Relaxed structures: Fm-3m ThGe(100) on I41/amd ZrSiO4(110)

6 cells of ThGe(100) on 4 of ZrSiO4(110), with [001] along [001]; the film is strained by +2.5% and −1.4% in the plane and +0.2% along its normal. The learned potential PET-MAD placed the film on the substrate, for up to three pairs of terminations. DFT then relaxed up to 6 Å on each side of the interface, with the rest of the substrate held and the rest of the film rigid, and the same atoms of each slab alone.

The interface (24 Ge, 128 O, 32 Si, 24 Th and 32 Zr atoms), relaxed in r2SCAN+rVV10:
240
Lattice="3.233 5.0422 0 -15.7278 10.0844 0 0 0 43.2" pbc="T T F"
O -1.353 1.093 6.894
O -0.949 3.938 6.88
O -9.217 6.136 6.894
O -3.668 6.136 6.894
O -8.813 8.98 6.88
O -3.264 8.98 6.88
O -11.532 11.178 6.894
O -11.128 14.022 6.88
Si -1.157 2.52 7.682
Si -9.021 7.562 7.682
Si -3.473 7.562 7.682
Si -11.337 12.604 7.682
Zr -5.092 5.04 7.925
Zr 0.456 5.04 7.925
Zr -12.956 10.082 7.925
Zr -7.408 10.082 7.925
O -2.511 2.237 8.625
O 0.185 2.816 8.639
O -10.375 7.279 8.625
O -4.826 7.279 8.625
O -7.679 7.858 8.639
O -2.131 7.858 8.639
O -12.69 12.321 8.625
O -9.995 12.901 8.639
O -3.645 4.628 9.334
O 1.903 4.628 9.334
O -6.543 5.46 9.325
O -0.994 5.46 9.325
O -11.509 9.67 9.334
O -5.961 9.671 9.334
O -14.407 10.502 9.325
O -8.858 10.502 9.325
Si -0.001 0.001 10.182
Zr -3.932 2.522 10.154
Zr 1.616 2.522 10.154
Si -7.865 5.043 10.182
Si -2.317 5.043 10.182
Zr -11.796 7.564 10.154
Zr -6.248 7.564 10.154
Si -10.181 10.085 10.182
O -0.136 1.362 11.042
O -2.176 3.679 11.037
O -8 6.404 11.042
O -2.451 6.404 11.042
O -10.04 8.722 11.037
O -4.491 8.722 11.037
O -10.315 11.446 11.042
O -12.355 13.764 11.037
O -4.95 3.677 11.637
O 0.598 3.677 11.637
O -5.228 6.406 11.634
O 0.321 6.406 11.634
O -12.814 8.719 11.637
O -7.266 8.719 11.637
O -13.091 11.449 11.634
O -7.543 11.449 11.634
Zr -1.158 2.521 12.502
Si -5.09 5.042 12.502
Si 0.459 5.042 12.502
Zr -9.022 7.563 12.502
Zr -3.473 7.563 12.502
Si -12.954 10.084 12.502
Si -7.405 10.084 12.502
Zr -11.337 12.605 12.502
O -6.394 4.604 13.364
O -0.846 4.604 13.364
O -3.785 5.481 13.364
O 1.763 5.481 13.364
O -14.258 9.646 13.364
O -8.709 9.646 13.364
O -11.649 10.523 13.364
O -6.101 10.523 13.364
O 0.312 2.083 13.976
O -2.628 2.959 13.976
O -7.552 7.125 13.976
O -2.003 7.125 13.976
O -10.491 8.002 13.976
O -4.943 8.002 13.976
O -9.867 12.167 13.976
O -12.807 13.044 13.976
Zr 0 0 14.838
Si -3.932 2.521 14.838
Si 1.616 2.521 14.838
Zr -7.864 5.042 14.838
Zr -2.315 5.042 14.838
Si -11.796 7.563 14.838
Si -6.247 7.563 14.838
Zr -10.179 10.084 14.838
O -4.078 3.889 15.699
O 1.471 3.889 15.699
O -6.101 6.195 15.699
O -0.553 6.195 15.699
O -11.942 8.932 15.699
O -6.393 8.932 15.699
O -13.965 11.237 15.699
O -8.417 11.237 15.699
O -1.012 1.153 16.312
O -1.304 3.889 16.312
O -8.876 6.195 16.312
O -3.327 6.195 16.312
O -9.167 8.932 16.312
O -3.619 8.932 16.312
O -11.191 11.237 16.312
O -11.483 13.974 16.312
Si -1.158 2.521 17.173
Zr -5.09 5.042 17.173
Zr 0.459 5.042 17.173
Si -9.022 7.563 17.173
Si -3.473 7.563 17.173
Zr -12.954 10.084 17.173
Zr -7.405 10.084 17.173
Si -11.337 12.605 17.173
O -2.462 2.083 18.034
O 0.147 2.959 18.034
O -10.326 7.125 18.034
O -4.777 7.125 18.034
O -7.717 8.002 18.034
O -2.169 8.002 18.034
O -12.641 12.167 18.034
O -10.033 13.044 18.034
O -3.62 4.604 18.647
O 1.929 4.604 18.647
O -6.56 5.481 18.647
O -1.011 5.481 18.647
O -11.484 9.646 18.647
O -5.935 9.646 18.647
O -14.423 10.523 18.647
O -8.875 10.523 18.647
Si 0 0 19.508
Zr -3.932 2.521 19.508
Zr 1.616 2.521 19.508
Si -7.864 5.042 19.508
Si -2.315 5.042 19.508
Zr -11.796 7.563 19.508
Zr -6.247 7.563 19.508
Si -10.179 10.084 19.508
O -0.132 1.378 20.359
O -2.153 3.681 20.357
O -8.025 6.403 20.357
O -2.458 6.411 20.385
O -10.047 8.706 20.357
O -4.488 8.715 20.384
O -10.339 11.446 20.368
O -12.334 13.765 20.367
O -4.922 3.677 21.032
O 0.662 3.699 20.985
O -5.257 6.407 21.03
O 0.349 6.421 20.961
O -12.806 8.717 20.992
O -7.293 8.705 20.96
O -7.607 11.427 20.982
O -13.1 11.452 20.991
Zr -1.13 2.56 21.823
Si 0.549 5.078 21.84
Zr -9.05 7.525 21.821
Si -7.494 10.049 21.837
Si -12.952 10.085 21.847
Zr -11.336 12.606 21.846
Si -5.091 5.043 21.908
Zr -3.475 7.564 21.883
O -6.413 4.555 22.748
O -0.749 4.644 22.704
O 1.833 5.557 22.709
O -14.216 9.64 22.746
O -8.782 9.57 22.7
O -11.688 10.531 22.746
O -6.197 10.482 22.703
O -3.771 5.532 22.751
O -2.578 3.069 23.24
O -7.607 7.021 23.243
O 0.303 2.19 23.325
O -10.485 7.897 23.32
O -9.897 12.053 23.279
O -12.779 13.162 23.273
O -1.974 7.221 23.447
O -4.978 7.908 23.441
Si 1.616 2.721 24.119
Zr -2.146 5.132 24.134
Zr -4.804 9.995 24.137
Si -8.559 12.402 24.121
Si -3.815 2.646 24.211
Si -6.367 7.442 24.21
Zr -10.306 9.991 24.198
Zr -15.595 10.177 24.202
O 1.569 4.082 25.014
O -0.294 6.274 24.954
O -12.007 8.734 24.97
O -6.647 8.855 24.956
O -8.497 11.028 24.991
O -13.89 11.432 24.966
O -3.793 4.045 25.069
O -6.385 6.038 25.061
Th 0.851 5.659 26.913
Ge -9.318 6.914 26.95
Th -7.793 9.506 26.91
Ge -0.846 3.201 26.972
Ge -10.72 10.709 27.057
Ge -11.935 14.559 27.067
Ge -2.232 7.529 27.228
Ge -4.69 7.641 27.178
Th -12.341 8.209 27.193
Th -13.542 12.027 27.179
Th -3.294 4.771 27.323
Th -6.857 5.355 27.322
Ge -8.059 9.029 30.045
Th -0.435 3.63 30.138
Ge 1.155 6.155 30.051
Th -9.699 6.514 30.13
Th -10.757 10.599 30.125
Th -11.878 14.67 30.125
Ge -7.126 4.823 30.241
Ge -3.001 5.333 30.242
Th -5.474 7.307 30.213
Th -1.413 7.892 30.226
Ge -12.381 8.085 30.161
Ge -13.486 12.139 30.156
Th -1.942 1.292 33.161
Ge -4.567 2.975 33.173
Ge -0.329 3.816 33.173
Th -7.185 4.654 33.161
Th -2.947 5.494 33.161
Ge -9.81 6.337 33.173
Ge -5.572 7.177 33.173
Th -12.428 8.015 33.161
Th -8.19 8.856 33.161
Ge -15.052 9.698 33.173
Ge -10.814 10.539 33.173
Th -13.432 12.217 33.161
Th -4.558 2.971 36.104
Th -0.32 3.811 36.104
Th -9.801 6.332 36.104
Th -5.563 7.173 36.104
Th -15.043 9.694 36.104
Th -10.806 10.534 36.104
Ge -1.934 1.288 36.274
Ge -7.177 4.65 36.274
Ge -2.939 5.49 36.274
Ge -12.419 8.011 36.274
Ge -8.182 8.852 36.274
Ge -13.424 12.213 36.274

The strained slab of Fm-3m ThGe(100) alone (24 Ge and 24 Th atoms), relaxed in r2SCAN+rVV10:
48
Lattice="3.233 5.0422 0 -15.7278 10.0844 0 0 0 22.4" pbc="T T F"
Ge -4.555 2.98 6.619
Ge -0.317 3.82 6.619
Ge -9.798 6.341 6.619
Ge -5.56 7.182 6.619
Ge -15.04 9.703 6.619
Ge -10.802 10.543 6.619
Th -1.935 1.299 6.757
Th -7.177 4.661 6.758
Th -2.939 5.501 6.758
Th -12.42 8.022 6.758
Th -8.182 8.863 6.757
Th -13.425 12.224 6.758
Ge -1.936 1.3 9.693
Th -4.558 2.981 9.675
Th -0.32 3.821 9.675
Ge -7.179 4.662 9.693
Ge -2.941 5.502 9.693
Th -9.801 6.342 9.675
Th -5.563 7.183 9.675
Ge -12.422 8.023 9.693
Ge -8.184 8.863 9.693
Th -15.043 9.704 9.675
Th -10.805 10.544 9.675
Ge -13.426 12.225 9.693
Th -1.937 1.299 12.696
Ge -4.561 2.982 12.707
Ge -0.324 3.822 12.707
Th -7.179 4.66 12.696
Th -2.942 5.501 12.696
Ge -9.804 6.343 12.707
Ge -5.566 7.184 12.707
Th -12.422 8.022 12.696
Th -8.184 8.862 12.696
Ge -15.047 9.705 12.707
Ge -10.809 10.545 12.707
Th -13.427 12.224 12.696
Th -4.552 2.977 15.638
Th -0.315 3.818 15.638
Th -9.795 6.339 15.638
Th -5.557 7.179 15.638
Th -15.038 9.7 15.638
Th -10.8 10.541 15.638
Ge -1.929 1.295 15.809
Ge -7.171 4.656 15.809
Ge -2.933 5.497 15.809
Ge -12.414 8.018 15.809
Ge -8.176 8.858 15.809
Ge -13.419 12.22 15.809
